Relaxed structures from a DFT study of interstitial H in amorphous In2O3

They can include metastable forms and reference structures, such as a clean host or a free molecule. Learned potentials proposed many of the starting structures, and made any amorphous part.

A periodic cell (HIn72O108, charge +1), relaxed in HSE06:
181
Lattice="13.4364 0 0 0 13.4364 0 0 0 13.4364" pbc="T T T"
O 12.65 12.042 0.08
O 1.962 3.821 0.193
O 11.095 4.072 0.229
O 12.353 1.702 0.383
In 7.338 9.656 0.365
O 8.44 2.203 0.456
O 6.384 7.675 0.473
In 2.265 9.03 0.493
O 0.281 9.502 0.635
In 6.819 3.542 0.692
O 11.05 7.004 0.678
O 1.819 7.031 0.85
In 13.281 3.805 1.012
O 7.947 5.342 1.11
O 9.395 13.053 1.064
In 2.392 13.401 1.135
O 5.563 10.662 1.229
O 10.761 10.451 1.321
In 13.142 7.169 1.413
In 3.7 3.887 1.647
O 6.707 0.452 1.652
In 10.333 5.31 1.679
In 10.087 8.545 1.817
O 3.243 1.722 1.962
O 4.511 5.828 2.018
In 12.769 10.78 2.034
O 8.082 10.393 2.173
In 6.526 6.558 2.28
In 12.4 0.927 2.405
In 8.686 1.229 2.352
O 5.661 3.177 2.402
O 3.043 8.97 2.433
O 0.97 0.19 2.518
O 12.555 5.402 2.499
In 6.652 12.027 2.585
O 12.033 8.568 2.72
O 0.004 2.777 2.822
In 9.845 11.686 2.845
O 10.599 1.871 2.923
O 2.08 4.564 2.903
O 8.619 7.576 2.918
In 5.095 1.254 3.037
In 2.776 6.539 2.982
In 4.816 9.749 3.033
O 11.825 12.439 3.03
O 4.546 12.66 3.106
O 0.974 7.605 3.442
O 9.692 4.776 3.455
O 8.401 12.925 3.639
In 1.745 1.873 3.689
O 5.835 8.063 3.701
O 0.562 10.974 3.752
O 7.962 2.28 4.043
In 0.191 4.581 4.135
In 7.794 9.229 4.109
In 1.792 9.417 4.149
O 6.893 5.672 4.219
O 9.763 10.046 4.175
O 6.298 10.778 4.247
In 10.27 3.136 4.582
In 12.515 7.7 4.551
O 3.696 1.984 4.66
In 8.969 6.301 4.745
O 3.647 10.25 4.833
O 0.346 0.924 5.034
O 6.003 0.436 5.117
In 7.001 3.773 5.064
O 3.373 6.184 5.085
In 13.195 12.409 5.096
In 4.729 12.087 5.157
H 3.556 1.263 5.318
In 8.068 0.565 5.381
O 1.509 3.411 5.386
In 5.436 6.687 5.415
O 10.864 6.8 5.399
O 12.071 3.764 5.561
O 0.058 6.128 5.597
O 8.051 7.975 5.752
O 12.67 9.357 5.843
O 11.22 12.292 5.757
O 8.87 4.377 5.921
In 10.839 10.285 5.865
O 9.79 1.63 6.057
In 3.303 4.188 6.158
O 1.897 8.725 6.156
O 5.425 4.632 6.267
In 13.392 2.353 6.502
O 3.651 13.358 6.48
In 3.898 9.404 6.804
O 6.978 2.459 6.949
In 1.521 6.783 6.909
In 5.319 1.138 6.993
In 11.666 5.67 7.009
O 8.4 12.716 6.953
O 5.031 7.755 7.144
O 5.197 11.118 7.086
O 0.269 11.96 7.168
In 10.49 0.003 7.32
In 0.628 9.948 7.416
In 9.083 2.999 7.542
O 9.862 10.046 7.604
O 4.128 2.716 7.71
In 8.842 8.265 7.7
O 12.234 1.18 7.774
O 2.591 5.286 7.86
In 7.071 11.527 7.983
O 10.474 6.981 8.212
O 2.661 10.45 8.185
O 0.99 2.849 8.261
In 5.97 3.933 8.28
O 10.733 4.141 8.309
O 13.313 6.129 8.304
O 7.749 6.619 8.316
In 3.637 12.28 8.326
O 1.932 7.962 8.749
O 7.118 9.504 8.739
O 5.543 13.315 8.706
O 9.711 1.419 8.886
In 13.317 13.147 8.949
O 12.82 9.465 8.993
O 2.059 0.067 9.109
In 2.726 2.069 9.135
O 8.025 4.031 9.08
In 6.133 7.561 9.072
O 11.101 12.349 9.151
In 9.348 5.695 9.338
In 0.794 4.533 9.421
O 5.138 5.447 9.438
In 10.97 10.274 9.396
In 11.517 2.553 9.612
In 3.254 6.397 9.589
O 8.044 11.961 9.778
In 0.112 7.689 9.896
O 4.365 8.165 10.049
O 5.915 2.752 10.185
O 9.461 9.016 10.183
In 2.829 9.568 10.176
In 9.472 13.354 10.289
O 12.855 1.179 10.424
O 3.75 11.45 10.536
In 5.748 0.643 10.645
O 2.669 3.628 10.559
O 12.595 4.077 10.591
O 1.451 6.118 10.67
In 7.805 10.14 10.716
O 3.699 1.084 10.944
In 8.017 2.996 10.89
O 0.432 12.141 10.943
O 6.81 7.182 11.112
O 10.059 2.983 11.216
O 7.81 0.937 11.317
In 5.103 4.424 11.34
O 12.142 7.261 11.32
O 1.175 9.101 11.315
In 2.381 12.858 11.277
O 9.658 6.061 11.424
O 11.312 10.254 11.67
In 10.447 8.22 11.84
O 10.607 0.151 12.039
In 11.654 5.296 11.952
O 3.918 6.064 11.958
O 6.225 9.817 11.982
In 5.131 7.843 12.146
In 13.331 10.482 12.139
O 7.077 4.391 12.175
In 12.927 0.326 12.275
In 2.858 2.473 12.322
O 5.759 12.93 12.382
O 3.679 9.273 12.553
O 8.437 11.302 12.587
O 1.594 0.841 12.745
In 1.917 5.718 12.656
In 7.922 6.427 12.686
In 4.711 11.163 12.665
In 10.402 2.147 13.079
O 4.691 3.31 13.14
In 10.471 11.716 13.102
O 13.329 5.522 13.249
In 7.657 13.293 13.179
O 8.953 8.369 13.272
O 2.817 11.876 13.302

A periodic cell (HIn72O108, charge -1), relaxed in r2SCAN:
181
Lattice="13.4364 0 0 0 13.4364 0 0 0 13.4364" pbc="T T T"
O 12.653 12.048 0.121
O 11.104 4.058 0.212
O 1.95 3.801 0.273
O 12.37 1.698 0.42
O 8.443 2.135 0.405
In 2.267 9.03 0.438
In 7.369 9.681 0.382
O 6.399 7.681 0.498
In 6.87 3.552 0.645
O 0.275 9.481 0.645
O 11.061 7.062 0.659
O 1.816 7.032 0.847
In 13.261 3.801 1.025
O 8.053 5.349 1.076
O 9.408 13.043 1.091
O 5.589 10.698 1.233
O 10.767 10.45 1.3
In 13.155 7.17 1.408
In 2.748 13.246 1.472
In 10.314 5.346 1.624
O 6.703 0.449 1.682
In 3.72 3.901 1.713
In 10.072 8.577 1.934
O 4.497 5.872 1.964
In 12.772 10.761 2.042
O 8.09 10.382 2.223
O 3.3 1.808 2.325
O 5.722 3.259 2.293
In 6.537 6.541 2.282
In 12.446 0.899 2.445
In 8.701 1.209 2.379
O 3.048 8.946 2.404
O 1.038 0.149 2.524
O 12.549 5.399 2.487
In 6.67 12.041 2.621
O 12.081 8.576 2.706
O 0.01 2.775 2.847
O 10.615 1.834 2.948
O 2.075 4.653 2.945
In 9.854 11.653 2.867
In 2.827 6.602 3.008
O 8.595 7.53 2.957
In 4.849 9.692 2.988
O 4.352 12.766 2.988
O 11.842 12.417 3.078
In 5.287 1.403 3.227
O 9.712 4.658 3.373
O 0.97 7.592 3.473
In 1.701 1.799 3.747
O 5.861 8.056 3.707
O 8.435 12.889 3.699
O 0.578 10.968 3.757
O 7.71 2.146 3.98
O 9.918 9.857 4.029
In 0.254 4.595 4.128
O 6.813 5.518 4.103
In 1.795 9.401 4.133
O 6.227 10.789 4.223
In 7.824 9.231 4.308
In 10.357 3.132 4.596
In 12.473 7.749 4.575
In 8.9 6.118 4.662
O 3.643 10.182 4.818
O 4.724 2.694 4.947
O 5.976 0.224 5.028
O 0.169 0.892 4.989
In 6.747 3.674 5.059
O 3.424 6.249 5.142
In 4.597 12.053 5.1
In 13.089 12.329 5.103
O 1.661 3.255 5.344
O 10.794 6.774 5.338
In 8.014 0.592 5.437
In 5.639 6.76 5.508
O 12.157 3.77 5.577
O 0.048 6.141 5.594
O 7.732 7.567 5.702
O 8.821 4.269 5.826
O 11.108 12.229 5.772
O 12.536 9.406 5.888
O 9.823 1.644 6.02
In 10.591 10.256 5.956
In 3.498 4.208 6.083
O 1.839 8.762 6.167
O 8.48 10.014 6.365
O 3.477 13.315 6.355
In 0.02 2.326 6.513
O 5.572 4.86 6.496
In 5.055 1.286 6.682
In 3.871 9.416 6.848
O 6.962 2.369 6.918
In 1.598 6.777 6.851
In 11.665 5.71 6.983
O 8.448 12.843 7.04
O 5.201 11.126 7.08
O 4.979 7.771 7.238
O 0.212 11.993 7.18
In 10.51 0.048 7.316
In 0.578 9.974 7.409
In 9.041 2.996 7.508
In 8.688 8.211 7.533
In 7.256 11.26 7.677
O 12.248 1.202 7.811
O 4.104 2.83 7.764
H 10.509 9.821 7.78
O 2.572 5.25 7.853
O 10.41 7.085 8.118
O 2.63 10.496 8.208
O 1.013 2.796 8.293
In 5.996 3.899 8.33
O 10.716 4.195 8.277
O 13.312 6.176 8.288
O 7.73 6.542 8.322
In 3.633 12.334 8.269
O 5.279 0.16 8.595
O 1.987 7.968 8.745
O 7.151 9.373 8.759
O 9.73 1.448 8.899
In 13.344 13.165 9
O 8.048 4.014 9.086
In 6.123 7.49 9.112
O 12.957 9.533 9.129
O 2.048 0.065 9.152
In 2.792 2.055 9.186
O 11.103 12.338 9.163
In 9.371 5.725 9.317
In 0.841 4.548 9.353
O 5.145 5.442 9.507
In 11.066 10.266 9.507
In 11.528 2.551 9.602
In 3.274 6.398 9.568
O 7.998 11.899 9.623
In 0.174 7.681 9.917
O 4.378 8.162 10.103
O 5.927 2.747 10.221
O 9.511 9.041 10.214
In 2.853 9.584 10.187
In 9.416 13.298 10.239
O 12.884 1.194 10.489
O 12.631 4.085 10.529
In 5.743 0.612 10.553
O 2.717 3.64 10.626
O 3.785 11.453 10.589
O 1.474 6.104 10.668
In 7.798 10.13 10.682
In 8.03 2.989 10.893
O 3.702 1.085 10.991
O 0.47 12.138 10.994
O 6.864 7.23 11.124
O 10.09 3.048 11.219
O 7.815 0.912 11.257
O 12.153 7.257 11.293
In 5.026 4.362 11.365
O 9.681 6.076 11.412
O 1.247 9.066 11.412
In 2.428 12.851 11.373
O 11.357 10.256 11.707
In 11.661 5.266 11.91
In 10.479 8.219 11.917
O 10.597 0.16 12.005
O 3.929 6.057 12.021
O 6.257 9.817 11.998
O 7.064 4.413 12.158
In 5.152 7.82 12.174
In 13.373 10.482 12.175
In 13.024 0.333 12.35
In 2.829 2.429 12.395
O 5.763 12.964 12.362
O 8.451 11.348 12.546
O 3.736 9.272 12.565
In 1.933 5.688 12.671
In 7.948 6.441 12.684
In 4.747 11.166 12.661
O 1.675 0.768 12.906
In 10.427 2.117 13.055
In 10.483 11.749 13.104
O 4.658 3.261 13.167
O 13.328 5.509 13.218
In 7.658 13.338 13.178
O 8.956 8.384 13.311
O 2.863 11.809 13.42

A periodic cell (HIn72O108, charge -1), relaxed in HSE06:
181
Lattice="13.4364 0 0 0 13.4364 0 0 0 13.4364" pbc="T T T"
O 12.619 12.093 0.098
O 11.076 4.061 0.192
O 1.93 3.81 0.267
O 12.341 1.708 0.406
O 8.47 2.132 0.434
In 7.377 9.664 0.385
O 6.407 7.679 0.51
In 2.272 8.997 0.492
In 6.927 3.554 0.665
O 11.055 7.036 0.711
O 0.343 9.605 0.651
O 1.753 7.034 0.843
In 13.253 3.781 1.02
O 8.053 5.364 1.077
O 9.407 13.018 1.091
O 5.598 10.682 1.246
O 10.793 10.439 1.307
In 13.136 7.107 1.441
In 2.825 13.261 1.543
In 10.293 5.321 1.618
O 6.727 0.412 1.663
In 3.717 3.894 1.677
In 10.104 8.569 1.943
O 4.487 5.867 1.952
In 12.788 10.781 2.054
O 5.705 3.24 2.223
O 8.106 10.368 2.212
In 6.52 6.532 2.289
In 12.451 0.884 2.405
In 8.713 1.181 2.382
O 3.324 1.81 2.361
O 3.069 8.925 2.437
O 1.06 0.155 2.496
O 12.567 5.35 2.496
In 6.686 12.021 2.61
O 12.118 8.55 2.708
O 0.008 2.748 2.833
O 2.08 4.641 2.934
In 9.864 11.642 2.856
O 10.617 1.797 2.97
O 8.635 7.531 2.966
In 4.87 9.674 3.001
O 4.397 12.784 3.018
In 2.849 6.566 3.053
O 11.854 12.42 3.067
In 5.343 1.423 3.251
O 9.724 4.63 3.367
O 1.004 7.574 3.511
In 1.7 1.804 3.734
O 5.898 8.053 3.707
O 8.447 12.873 3.694
O 0.57 10.943 3.793
O 7.623 2.104 3.945
O 9.927 9.871 4.04
In 0.272 4.579 4.132
O 6.828 5.501 4.096
In 1.809 9.388 4.154
O 6.245 10.776 4.212
In 7.849 9.211 4.304
In 10.392 3.119 4.592
In 8.916 6.098 4.645
In 12.488 7.734 4.587
O 3.655 10.183 4.827
O 0.246 0.869 5.014
O 4.758 2.704 4.957
O 5.984 0.216 5.068
In 6.763 3.67 5.083
O 3.527 6.215 5.096
In 4.63 12.045 5.113
In 13.116 12.334 5.122
O 1.681 3.26 5.326
O 10.819 6.723 5.319
In 8.013 0.572 5.421
In 5.667 6.75 5.517
O 12.18 3.739 5.553
O 0.052 6.124 5.607
O 7.758 7.541 5.694
O 8.824 4.243 5.8
O 11.147 12.214 5.784
O 12.527 9.364 5.911
O 9.797 1.64 5.999
In 10.602 10.255 5.963
In 3.515 4.23 6.075
O 1.849 8.746 6.188
O 8.489 9.985 6.373
O 3.504 13.299 6.358
In 0.038 2.32 6.5
O 5.595 4.86 6.512
In 5.055 1.29 6.689
In 3.891 9.423 6.846
O 6.956 2.375 6.934
In 1.518 6.792 6.926
In 11.652 5.715 6.996
O 8.468 12.817 7.008
O 5.225 11.126 7.084
O 5.014 7.8 7.23
O 0.223 11.973 7.192
In 10.512 0.05 7.296
In 0.579 9.964 7.413
In 9.02 2.991 7.491
In 8.659 8.201 7.536
In 7.276 11.248 7.671
O 12.25 1.192 7.777
O 4.093 2.835 7.753
O 2.576 5.29 7.834
H 10.5 9.82 7.782
O 10.367 7.066 8.1
O 10.692 4.195 8.25
O 2.654 10.493 8.201
O 0.993 2.825 8.266
In 5.971 3.905 8.343
O 13.287 6.171 8.315
In 3.628 12.345 8.266
O 7.702 6.573 8.374
O 5.252 0.18 8.612
O 1.955 7.973 8.772
O 7.145 9.385 8.788
O 9.727 1.451 8.868
In 13.339 13.178 8.987
O 2.038 0.082 9.129
O 8.037 4.015 9.072
In 6.096 7.517 9.143
O 12.932 9.51 9.104
O 11.089 12.348 9.149
In 2.765 2.064 9.154
In 9.348 5.717 9.307
In 0.817 4.535 9.389
O 5.104 5.439 9.52
In 11.072 10.294 9.501
In 11.498 2.561 9.58
In 3.247 6.397 9.581
O 8.011 11.92 9.605
In 0.163 7.699 9.954
O 4.341 8.163 10.125
O 5.916 2.785 10.234
O 9.506 9.102 10.221
In 2.836 9.6 10.178
In 9.411 13.325 10.222
O 12.805 1.18 10.459
O 12.574 4.101 10.512
In 5.723 0.648 10.558
O 2.58 3.628 10.574
O 3.751 11.45 10.612
O 1.454 6.113 10.682
In 7.794 10.188 10.688
In 8.016 2.994 10.875
O 3.693 1.118 10.966
O 0.483 12.16 10.989
O 7.801 0.931 11.249
O 10.061 3.033 11.198
O 6.774 7.14 11.162
O 12.133 7.262 11.311
In 5.081 4.427 11.401
O 9.666 6.087 11.392
O 1.233 9.102 11.394
In 2.435 12.889 11.38
O 11.378 10.263 11.706
In 11.643 5.277 11.913
In 10.465 8.248 11.88
O 10.539 0.16 12.003
O 3.898 6.066 12.038
O 6.266 9.805 12.004
O 7.09 4.389 12.187
In 5.122 7.83 12.206
In 13.385 10.524 12.183
In 13.015 0.356 12.323
In 2.79 2.471 12.339
O 5.803 12.939 12.316
O 3.733 9.291 12.635
O 8.459 11.338 12.551
In 1.906 5.688 12.679
In 7.951 6.457 12.689
In 4.76 11.174 12.662
O 1.613 0.838 12.803
In 10.415 2.121 13.025
O 4.599 3.291 13.119
In 10.487 11.748 13.104
O 13.305 5.482 13.219
In 7.673 13.327 13.161
O 8.968 8.372 13.292
O 2.953 11.965 13.411

A periodic cell (HIn72O108, charge -1), relaxed in r2SCAN:
181
Lattice="13.4364 0 0 0 13.4364 0 0 0 13.4364" pbc="T T T"
O 11.076 4.012 0.239
O 1.953 3.809 0.334
O 0.02 9.207 0.347
O 12.304 1.637 0.425
O 8.404 2.137 0.444
In 7.301 9.658 0.354
O 6.344 7.688 0.537
In 6.799 3.539 0.64
O 10.982 6.937 0.59
In 2.133 9.137 0.729
O 1.76 7.049 0.883
In 13.262 3.774 1.06
O 7.986 5.343 1.077
O 9.358 13.018 1.076
O 10.679 10.407 1.227
In 13.075 7.151 1.289
O 5.538 10.704 1.28
O 6.646 0.429 1.724
In 10.254 5.282 1.652
In 10.038 8.496 1.742
In 3.694 3.921 1.796
In 12.772 10.655 1.777
In 2.556 12.656 1.84
O 4.475 5.849 2.082
O 1.476 10.757 2.139
O 8.08 10.317 2.184
In 6.491 6.476 2.3
In 12.395 0.802 2.384
In 8.662 1.201 2.391
O 3.316 1.885 2.434
O 5.753 3.306 2.368
O 12.515 5.398 2.485
O 3.184 8.699 2.517
In 6.693 12.001 2.611
O 0.972 0.168 2.696
O 11.974 8.582 2.651
In 9.888 11.635 2.824
O 13.385 2.71 2.91
O 8.662 7.488 2.932
O 11.933 12.239 2.944
O 10.595 1.731 3.01
O 2.001 4.715 2.965
In 4.856 9.642 3.04
In 2.749 6.667 3.06
O 4.287 12.732 3.108
In 5.258 1.42 3.236
O 9.649 4.605 3.405
O 0.927 7.82 3.474
O 5.937 8.034 3.747
O 8.436 12.857 3.673
In 1.738 1.857 3.771
O 7.621 2.079 4.007
In 0.211 4.576 4.136
In 7.825 9.168 4.111
In 1.634 9.733 4.098
O 6.871 5.594 4.211
O 9.749 10.035 4.214
O 6.272 10.768 4.241
In 12.489 7.699 4.492
In 10.37 3.1 4.617
In 8.932 6.157 4.721
O 3.628 10.215 4.789
O 4.736 2.686 5.017
O 5.925 0.193 5.149
In 6.763 3.684 5.065
In 4.632 12.004 5.117
O 3.418 6.26 5.194
In 0.062 12.257 5.217
O 10.85 6.691 5.308
In 8.003 0.52 5.424
O 0.947 0.741 5.444
O 1.657 3.361 5.375
O 12.18 3.687 5.588
O 0.064 6.128 5.566
In 5.639 6.795 5.557
O 11.39 12.389 5.691
O 8.816 4.269 5.845
O 7.902 7.848 5.769
O 12.642 9.345 5.815
In 10.885 10.402 5.851
O 9.765 1.6 6.01
In 3.507 4.22 6.109
O 1.863 8.78 6.094
H 2.49 0.21 6.165
O 3.394 13.325 6.429
O 5.583 4.876 6.516
In 0.135 2.333 6.579
In 5.108 1.327 6.743
In 1.655 6.763 6.749
In 3.802 9.399 6.818
O 8.448 12.653 6.946
O 6.965 2.381 6.96
In 11.687 5.67 6.978
O 5.073 11.169 7.079
In 10.547 0.022 7.273
O 4.982 7.806 7.262
O 0.204 11.879 7.371
In 9.017 2.975 7.507
In 0.609 9.852 7.46
O 9.798 10.065 7.527
In 8.783 8.282 7.691
O 12.266 1.212 7.764
O 4.112 2.798 7.823
O 2.578 5.235 7.846
In 6.978 11.592 7.942
O 10.46 7.007 8.143
O 2.626 10.463 8.242
O 10.701 4.15 8.253
O 13.309 6.094 8.266
O 1.032 2.795 8.405
In 5.983 3.952 8.366
O 7.72 6.641 8.368
In 3.614 12.286 8.433
O 1.907 7.947 8.626
O 5.435 13.426 8.558
O 7.03 9.556 8.707
O 9.704 1.427 8.842
O 12.713 9.386 8.972
In 13.329 13.146 9.011
O 2.072 0.114 9.147
O 8.03 4.039 9.08
O 11 12.34 9.128
In 6.097 7.577 9.153
In 2.808 2.102 9.299
In 9.366 5.695 9.296
In 10.889 10.256 9.333
In 0.808 4.557 9.406
O 5.119 5.487 9.535
In 3.233 6.431 9.508
In 11.499 2.563 9.561
In 0.082 7.623 9.83
O 7.829 12.047 9.804
O 4.301 8.175 10.135
O 9.346 8.991 10.104
O 5.91 2.749 10.21
In 2.813 9.607 10.229
In 9.409 13.351 10.238
O 12.724 1.132 10.435
In 5.779 0.605 10.569
O 12.588 4.068 10.554
O 3.752 11.487 10.579
O 2.795 3.66 10.748
O 1.479 6.115 10.665
In 7.701 10.153 10.696
In 7.992 3.042 10.908
O 0.449 12.094 10.919
O 3.751 1.076 11.015
O 10.055 3.037 11.209
O 6.769 7.339 11.17
O 1.109 9.035 11.158
O 7.815 0.973 11.298
O 12.086 7.202 11.256
In 4.936 4.358 11.378
O 9.6 6.044 11.396
In 2.37 12.899 11.396
O 11.203 10.235 11.562
In 10.383 8.18 11.757
In 11.6 5.241 11.943
O 10.53 0.139 12.022
O 6.129 9.833 12.01
In 13.246 10.381 11.976
O 3.921 6.061 12.123
O 6.999 4.438 12.154
In 5.011 7.87 12.249
In 12.917 0.295 12.289
O 5.786 12.935 12.352
In 2.846 2.385 12.511
O 8.37 11.288 12.557
O 1.461 0.893 12.652
In 1.92 5.713 12.704
In 7.86 6.44 12.668
O 3.533 9.324 12.672
In 4.677 11.196 12.703
In 10.407 11.688 13.033
In 10.377 2.104 13.051
O 4.674 3.25 13.226
O 13.308 5.455 13.205
O 8.907 8.369 13.226
In 7.635 13.338 13.186
O 12.588 11.949 13.405
O 2.897 12.048 13.351

A periodic cell (HIn72O108, charge -1), relaxed in HSE06:
181
Lattice="13.4364 0 0 0 13.4364 0 0 0 13.4364" pbc="T T T"
O 11.058 4.007 0.223
O 1.939 3.823 0.344
O 0.03 9.238 0.311
O 12.267 1.622 0.416
In 7.307 9.638 0.353
O 8.402 2.126 0.459
O 6.353 7.682 0.544
In 6.792 3.532 0.638
O 10.957 6.904 0.595
In 2.124 9.117 0.739
O 1.684 7.051 0.865
In 13.257 3.788 1.057
O 7.974 5.341 1.075
O 9.316 12.981 1.079
In 13.032 7.127 1.218
O 10.691 10.381 1.222
O 5.567 10.715 1.286
In 10.221 5.255 1.633
In 10.061 8.477 1.734
In 12.787 10.665 1.742
O 6.649 0.406 1.753
In 3.687 3.939 1.816
In 2.541 12.607 1.87
O 4.495 5.825 2.131
O 1.49 10.725 2.146
O 8.098 10.286 2.182
In 6.485 6.476 2.314
O 3.355 8.602 2.316
In 12.389 0.8 2.373
In 8.664 1.182 2.396
O 5.762 3.271 2.352
O 3.311 1.947 2.485
O 12.554 5.395 2.462
O 0.971 0.191 2.638
O 12.02 8.531 2.622
In 6.748 11.978 2.599
In 9.903 11.613 2.815
O 13.391 2.712 2.888
O 8.701 7.487 2.938
O 11.918 12.236 2.882
O 10.595 1.71 3.018
O 2.01 4.781 2.979
In 4.865 9.632 3.042
In 2.765 6.716 3.068
O 4.236 12.775 3.132
In 5.239 1.415 3.231
O 9.702 4.61 3.413
O 1.044 7.959 3.575
O 8.466 12.841 3.676
In 1.714 1.834 3.764
O 5.968 8.037 3.767
O 7.677 2.086 4.024
In 0.228 4.568 4.125
In 7.852 9.153 4.106
O 6.9 5.591 4.221
In 1.547 9.891 4.232
O 9.762 10.045 4.227
O 6.279 10.77 4.215
In 12.554 7.693 4.476
In 10.374 3.081 4.619
In 8.97 6.152 4.716
O 3.633 10.223 4.745
O 4.77 2.693 5.027
O 5.933 0.204 5.144
In 6.782 3.68 5.07
In 4.648 12.011 5.094
O 3.445 6.269 5.193
O 10.9 6.677 5.286
In 0.117 12.236 5.343
In 8.014 0.508 5.411
O 1.672 3.342 5.356
O 0.95 0.737 5.452
O 12.199 3.666 5.568
O 0.106 6.124 5.55
In 5.66 6.788 5.562
O 8.836 4.259 5.837
O 7.941 7.84 5.762
O 12.673 9.307 5.84
O 11.453 12.335 5.755
In 10.921 10.354 5.855
O 9.771 1.585 6.017
In 3.518 4.214 6.09
O 1.918 8.841 6.139
H 2.526 0.222 6.172
O 3.416 13.322 6.437
O 5.588 4.877 6.517
In 0.149 2.339 6.581
In 5.123 1.329 6.743
In 1.718 6.791 6.66
In 3.846 9.436 6.814
O 8.434 12.664 6.949
O 6.962 2.393 6.969
In 11.672 5.676 6.977
O 5.086 11.197 7.052
O 5.005 7.832 7.246
In 10.558 0.017 7.273
In 9.006 2.967 7.499
In 0.652 9.802 7.548
O 9.803 10.036 7.508
O 0.275 11.838 7.462
In 8.758 8.284 7.693
O 12.293 1.193 7.758
O 4.113 2.788 7.818
O 2.569 5.252 7.787
In 6.971 11.616 7.954
O 10.404 6.981 8.114
O 10.679 4.139 8.245
O 13.238 6.05 8.296
O 2.699 10.432 8.307
O 1.042 2.811 8.406
In 5.957 3.963 8.371
O 7.689 6.678 8.409
In 3.607 12.292 8.448
O 1.817 7.912 8.568
O 5.425 13.423 8.581
O 6.993 9.586 8.733
O 9.71 1.425 8.83
O 12.658 9.354 8.962
In 13.347 13.16 9.03
O 8.01 4.038 9.067
O 10.969 12.337 9.12
O 2.086 0.139 9.155
In 6.066 7.598 9.181
In 2.816 2.124 9.306
In 9.334 5.686 9.277
In 10.864 10.268 9.319
In 0.761 4.555 9.405
In 3.188 6.443 9.439
O 5.066 5.489 9.534
In 11.468 2.559 9.56
In 0.05 7.603 9.817
O 7.844 12.055 9.8
O 4.249 8.147 10.134
O 9.316 9.025 10.102
O 5.89 2.774 10.214
In 9.401 13.369 10.232
In 2.847 9.64 10.321
O 12.647 1.099 10.439
In 5.759 0.63 10.582
O 12.558 4.045 10.558
O 1.481 6.102 10.646
O 3.755 11.523 10.616
In 7.68 10.188 10.705
O 2.792 3.661 10.759
In 7.963 3.052 10.899
O 0.469 12.111 10.935
O 3.749 1.098 11.029
O 1.078 9.061 11.085
O 10.016 3.021 11.203
O 6.703 7.303 11.195
O 7.792 0.99 11.289
O 12.057 7.196 11.255
In 4.915 4.389 11.389
O 9.575 6.042 11.372
In 2.381 12.926 11.418
O 11.192 10.23 11.55
In 10.354 8.183 11.715
In 11.573 5.233 11.925
In 13.23 10.387 11.944
O 10.467 0.126 12.037
O 6.119 9.828 12.022
O 6.987 4.428 12.165
O 3.912 6.061 12.202
In 12.911 0.299 12.292
In 4.982 7.868 12.281
O 5.808 12.932 12.344
In 2.837 2.41 12.518
O 1.44 0.936 12.602
O 3.501 9.35 12.64
O 8.361 11.268 12.562
In 1.905 5.709 12.697
In 7.843 6.439 12.668
In 4.69 11.213 12.735
In 10.357 2.101 13.035
In 10.393 11.67 13.032
O 4.653 3.268 13.228
O 13.289 5.43 13.163
O 8.912 8.352 13.212
In 7.642 13.338 13.176
O 12.563 11.949 13.374
O 2.936 12.111 13.371
